Relaxed point defects in PdSi64 (P-43m)

Each is one defect in a periodic cell, named by the atoms that it adds and removes. Nearby atoms may have rearranged, and its site needn't be the most stable one. Unless it was free, the lattice is the bulk crystal's, which may come from another functional.

One interstitial Fe atom (FePdSi64, atomic moments summing to 2.1 μB), loosely relaxed in r2SCAN:
66
Lattice="10.9106 0 0 0 10.9106 0 0 0 10.9106" pbc="T T T"
Si 0.037 2.746 0.004
Pd 0.27 10.749 0.18
Si 6.811 1.369 1.348
Si 9.545 4.088 1.345
Si 1.365 6.816 1.336
Si 6.821 6.804 1.345
Si 4.093 9.524 1.346
Fe 3.993 1.411 1.393
Si 4.11 4.107 1.354
Si 9.473 9.495 1.413
Si 1.437 1.485 1.454
Si 0.007 0.01 2.743
Si 8.179 2.727 2.706
Si 5.475 5.447 2.715
Si 0.002 5.452 2.695
Si 2.721 8.179 2.703
Si 5.471 10.877 2.712
Si 2.79 2.803 2.818
Si 8.163 8.124 2.753
Si 4.124 1.351 4.111
Si 9.537 1.371 4.073
Si 1.345 4.119 4.101
Si 6.832 4.088 4.083
Si 4.09 6.815 4.061
Si 9.565 6.792 4.097
Si 1.364 9.542 4.07
Si 6.827 9.534 4.085
Si 10.907 2.72 5.436
Si 2.742 5.456 5.439
Si 0.013 8.176 5.436
Si 5.458 8.169 5.427
Si 2.733 10.893 5.431
Si 8.188 10.908 5.431
Si 5.49 2.717 5.451
Si 8.197 5.434 5.452
Si 6.84 1.349 6.817
Si 1.37 1.363 6.785
Si 4.098 4.079 6.796
Si 9.558 4.076 6.817
Si 1.369 6.804 6.793
Si 6.818 6.806 6.797
Si 4.109 9.54 6.79
Si 9.54 9.535 6.786
Si 2.801 8.111 8.121
Si 0.018 10.885 8.121
Si 2.721 2.728 8.157
Si 8.206 2.702 8.18
Si 5.47 5.429 8.162
Si 0.005 5.453 8.162
Si 8.179 8.176 8.151
Si 5.463 10.9 8.163
Si 1.413 9.457 9.407
Si 9.57 1.346 9.549
Si 4.095 1.376 9.502
Si 1.365 4.096 9.522
Si 6.847 4.086 9.527
Si 4.12 6.786 9.545
Si 9.537 6.816 9.512
Si 6.819 9.536 9.52
Si 2.761 10.866 10.841
Si 5.465 2.736 10.864
Si 2.731 5.438 10.893
Si 8.194 5.453 10.892
Si 5.472 8.174 10.89
Si 10.907 8.151 10.873
Si 8.159 10.883 10.908

One interstitial Fe atom (FePdSi64, charge -1, atomic moments summing to 1.9 μB), loosely relaxed in r2SCAN:
66
Lattice="10.9106 0 0 0 10.9106 0 0 0 10.9106" pbc="T T T"
Si 0.048 2.732 0.01
Si 8.152 10.895 0.003
Pd 0.31 10.736 0.201
Si 6.784 1.373 1.349
Si 9.537 4.079 1.339
Si 1.357 6.818 1.334
Si 6.827 6.804 1.347
Si 4.103 9.523 1.341
Fe 3.976 1.408 1.387
Si 4.117 4.11 1.356
Si 9.467 9.51 1.418
Si 1.475 1.49 1.458
Si 0.019 0.019 2.741
Si 8.169 2.722 2.7
Si 5.484 5.45 2.714
Si 10.903 5.451 2.694
Si 2.724 8.181 2.698
Si 5.479 10.874 2.708
Si 2.807 2.823 2.833
Si 8.163 8.131 2.757
Si 4.134 1.355 4.107
Si 9.527 1.367 4.069
Si 1.341 4.122 4.102
Si 6.832 4.09 4.082
Si 4.092 6.817 4.062
Si 9.556 6.795 4.099
Si 1.367 9.543 4.07
Si 6.809 9.533 4.086
Si 10.899 2.72 5.434
Si 2.745 5.455 5.44
Si 0.014 8.175 5.436
Si 5.46 8.169 5.431
Si 2.74 10.898 5.429
Si 8.182 10.905 5.423
Si 5.5 2.719 5.452
Si 8.194 5.436 5.455
Si 1.364 1.362 6.784
Si 6.841 1.352 6.816
Si 4.098 4.076 6.798
Si 9.552 4.081 6.817
Si 1.372 6.805 6.796
Si 6.807 6.809 6.795
Si 4.114 9.547 6.793
Si 9.526 9.529 6.779
Si 2.806 8.116 8.122
Si 8.172 8.175 8.15
Si 0.001 10.881 8.114
Si 2.723 2.722 8.16
Si 8.207 2.709 8.178
Si 5.476 5.427 8.157
Si 0.005 5.454 8.166
Si 5.473 10.904 8.167
Si 1.392 9.449 9.395
Si 4.099 1.372 9.51
Si 1.365 4.092 9.526
Si 6.83 4.081 9.525
Si 4.125 6.786 9.543
Si 9.522 6.813 9.512
Si 6.818 9.538 9.525
Si 9.568 1.35 9.551
Si 2.787 10.841 10.823
Si 5.471 2.74 10.865
Si 2.735 5.44 10.895
Si 8.188 5.438 10.89
Si 5.484 8.17 10.892
Si 10.891 8.152 10.868

One interstitial Fe atom (FePdSi64, charge +1, atomic moments summing to 2.7 μB), relaxed in r2SCAN:
66
Lattice="10.9106 0 0 0 10.9106 0 0 0 10.9106" pbc="T T T"
Si 5.457 2.723 0.002
Si 0.006 2.769 0.032
Si 8.159 5.427 0.007
Si 5.462 8.183 0.007
Si 9.575 9.579 1.342
Fe 3.978 1.349 1.425
Si 6.825 1.361 1.391
Si 9.52 4.087 1.386
Si 4.117 4.157 1.359
Si 1.358 6.803 1.38
Si 6.839 6.834 1.363
Si 4.068 9.528 1.364
Si 1.437 1.435 1.481
Si 5.487 5.483 2.741
Si 10.891 5.455 2.73
Si 2.709 8.182 2.744
Si 8.214 8.2 2.705
Si 0.029 0.024 2.763
Si 8.175 2.728 2.755
Si 2.798 2.845 2.818
Si 5.473 10.901 2.768
Si 4.106 1.37 4.144
Si 9.53 1.354 4.108
Si 1.316 4.113 4.13
Si 6.821 4.105 4.106
Si 4.079 6.811 4.096
Si 9.551 6.838 4.09
Si 1.352 9.542 4.114
Si 6.825 9.506 4.092
Si 8.186 5.477 5.445
Si 8.162 10.898 5.449
Si 2.714 0 5.459
Si 5.469 2.745 5.474
Si 10.896 2.707 5.47
Si 2.721 5.446 5.463
Si 5.452 8.163 5.453
Si 10.907 8.177 5.467
Si 1.35 1.352 6.83
Si 6.822 1.364 6.813
Si 4.07 4.079 6.833
Si 9.557 4.124 6.799
Si 1.359 6.81 6.816
Si 6.805 6.803 6.827
Si 9.5 9.513 6.807
Si 4.113 9.568 6.798
Si 8.16 2.78 8.13
Si 2.8 8.139 8.12
Si 10.862 10.889 8.123
Si 2.705 2.717 8.199
Si 5.437 5.443 8.186
Si 0.004 5.456 8.187
Si 8.165 8.158 8.191
Si 5.479 10.907 8.179
Si 1.319 9.356 9.424
Si 4.079 1.333 9.53
Si 9.44 1.426 9.509
Si 6.8 4.087 9.537
Si 9.509 6.775 9.546
Si 6.811 9.532 9.545
Si 1.353 4.093 9.554
Si 4.101 6.814 9.56
Pd 0.357 0.281 10.606
Si 2.743 10.823 10.83
Si 8.148 0.008 10.89
Si 2.714 5.462 10.9
Si 10.889 8.106 10.904

One interstitial Fe atom (FePdSi64, charge +3, atomic moments summing to 2.8 μB), loosely relaxed in r2SCAN:
66
Lattice="10.9106 0 0 0 10.9106 0 0 0 10.9106" pbc="T T T"
Si 0.009 2.779 0.03
Si 8.167 5.433 0.019
Si 10.879 8.115 -0.001
Si 5.465 8.167 0
Si 4.124 4.168 1.347
Si 9.57 9.578 1.341
Fe 4.015 1.349 1.43
Si 6.808 1.355 1.384
Si 9.517 4.071 1.39
Si 1.353 6.796 1.379
Si 6.839 6.828 1.369
Si 4.082 9.49 1.371
Si 1.426 1.42 1.497
Si 5.486 5.491 2.748
Si 10.889 5.451 2.727
Si 2.701 8.174 2.748
Si 8.22 8.196 2.703
Si 0.022 0.008 2.771
Si 8.161 2.72 2.754
Si 2.8 2.861 2.807
Si 5.468 10.881 2.79
Si 4.109 1.35 4.148
Si 9.536 1.354 4.103
Si 1.322 4.123 4.136
Si 6.815 4.096 4.104
Si 4.079 6.808 4.101
Si 9.549 6.826 4.093
Si 1.347 9.528 4.115
Si 6.862 9.489 4.117
Si 8.179 5.476 5.442
Si 8.179 0.005 5.464
Si 10.899 2.717 5.459
Si 5.463 2.756 5.477
Si 2.724 5.457 5.472
Si 5.446 8.169 5.456
Si 10.908 8.167 5.466
Si 2.706 10.903 5.455
Si 1.356 1.36 6.814
Si 6.82 1.356 6.82
Si 4.068 4.079 6.836
Si 9.566 4.127 6.792
Si 1.358 6.812 6.826
Si 6.808 6.798 6.822
Si 9.508 9.484 6.813
Si 4.112 9.573 6.795
Si 10.845 0.016 8.102
Si 8.162 2.801 8.125
Si 2.801 8.155 8.123
Si 2.705 2.72 8.197
Si 0.003 5.462 8.188
Si 5.428 5.452 8.181
Si 8.16 8.154 8.195
Si 5.479 10.899 8.182
Si 1.297 9.35 9.418
Si 4.095 1.344 9.521
Si 9.411 1.394 9.496
Si 1.352 4.089 9.549
Si 6.821 4.11 9.523
Si 9.511 6.769 9.543
Si 6.803 9.516 9.543
Si 4.091 6.809 9.56
Pd 0.395 0.327 10.552
Si 5.456 2.757 10.9
Si 2.704 5.47 10.898
Si 2.756 10.863 10.876
Si 8.126 10.904 10.893
